Relaxed crystal structures

NH4Li2Be2F7 (Pnma), relaxed in r2SCAN+rVV10:
{"group": "Pnma", "cell": {"a": 9.996, "b": 11.825, "c": 4.802}, "sites": [["Li", "8d", 0.1557, -0.0006, 0.1794], ["Be", "8d", 0.0915, 0.1326, 0.6768], ["N", "4c", 0.3493, 0.25, 0.2412], ["H", "4c", 0.2468, 0.25, 0.2517], ["H", "4c", 0.3895, 0.25, 0.4378], ["H", "8d", 0.1179, 0.6805, 0.6343], ["F", "4c", 0.1509, 0.25, 0.7781], ["F", "8d", 0.0562, 0.6262, 0.2397], ["F", "8d", 0.1048, 0.1269, 0.3593], ["F", "8d", 0.1735, 0.0351, 0.8086]]}

LiGeON (Pca21), relaxed in PBE0:
{"group": "Pca2_1", "cell": {"a": 5.401, "b": 6.468, "c": 4.984}, "sites": [["Li", "4a", 0.1012, 0.6079, 0], ["Ge", "4a", 0.0778, 0.1263, -0.0184], ["N", "4a", 0.1014, 0.1, 0.3519], ["O", "4a", 0.0559, 0.6435, 0.3871]]}

Li2Zr(CN2)3 (R-3c), relaxed in r2SCAN+rVV10:
{"group": "R-3c", "cell": {"a": 5.704, "c": 28.967}, "sites": [["Zr", "6b", 0, 0, 0], ["Li", "12c", 0, 0, 0.3313], ["C", "18e", 0.3341, 0, 0.25], ["N", "36f", 0.3437, 0.019, 0.2921]]}

LiGaGe2N4 (I-4), relaxed in r2SCAN+rVV10:
{"group": "I-4", "cell": {"a": 4.466, "c": 8.693}, "sites": [["Ge", "2a", 0, 0, 0], ["Li", "2b", 0, 0, 0.5], ["Ge", "2c", 0, 0.5, 0.25], ["Ga", "2d", 0, 0.5, 0.75], ["N", "8g", 0.227, 0.2431, 0.1275]]}

LiMgSiPN4 (I-4), relaxed in r2SCAN+rVV10:
{"group": "I-4", "cell": {"a": 4.555, "c": 7.587}, "sites": [["P", "2a", 0, 0, 0], ["Mg", "2b", 0, 0, 0.5], ["Si", "2c", 0, 0.5, 0.25], ["Li", "2d", 0, 0.5, 0.75], ["N", "8g", 0.1783, 0.2396, 0.1226]]}

LiZnSiPN4 (I-4), relaxed in r2SCAN+rVV10:
{"group": "I-4", "cell": {"a": 4.415, "c": 7.903}, "sites": [["P", "2a", 0, 0, 0], ["Zn", "2b", 0, 0, 0.5], ["Si", "2c", 0, 0.5, 0.25], ["Li", "2d", 0, 0.5, 0.75], ["N", "8g", 0.1842, 0.2404, 0.1218]]}

LiCaSiPN4 (I-4), relaxed in r2SCAN+rVV10:
{"group": "I-4", "cell": {"a": 4.973, "c": 6.901}, "sites": [["P", "2a", 0, 0, 0], ["Ca", "2b", 0, 0, 0.5], ["Si", "2c", 0, 0.5, 0.25], ["Li", "2d", 0, 0.5, 0.75], ["N", "8g", 0.1514, 0.2294, 0.1328]]}

LiZnSiPN4 (I-4), relaxed in r2SCAN+rVV10:
{"group": "I-4", "cell": {"a": 4.472, "c": 7.741}, "sites": [["P", "2a", 0, 0, 0], ["Li", "2b", 0, 0, 0.5], ["Si", "2c", 0, 0.5, 0.25], ["Zn", "2d", 0, 0.5, 0.75], ["N", "8g", 0.1833, 0.2393, 0.1217]]}

LiZnSiPN4 (Pc), relaxed in r2SCAN+rVV10:
{"group": "Pn", "cell": {"a": 4.893, "b": 5.051, "c": 6.302, "beta": 89.88}, "sites": [["P", "2a", 0, 0.8175, 0.125], ["Si", "2a", 0.5004, 0.6821, 0.875], ["Li", "2a", -0.0099, 0.8326, 0.6255], ["Zn", "2a", 0.4977, 0.6775, 0.377], ["N", "2a", 0.334, 0.7924, 0.0994], ["N", "2a", 0.8517, 0.6986, 0.9133], ["N", "2a", 0.4122, 0.8698, 0.6531], ["N", "2a", 0.908, 0.6473, 0.3366]]}

LiZnSiPN4 (Pc), relaxed in r2SCAN+rVV10:
{"group": "Pn", "cell": {"a": 4.9, "b": 5.088, "c": 6.221, "beta": 90.21}, "sites": [["P", "2a", 0, 0.8194, 0.125], ["Si", "2a", 0.4983, 0.68, 0.8751], ["Zn", "2a", 0.997, 0.8309, 0.6243], ["Li", "2a", 0.491, 0.672, 0.376], ["N", "2a", 0.3329, 0.8026, 0.0972], ["N", "2a", 0.8497, 0.7019, 0.9101], ["N", "2a", 0.4084, 0.8707, 0.6543], ["N", "2a", 0.9082, 0.6468, 0.3387]]}
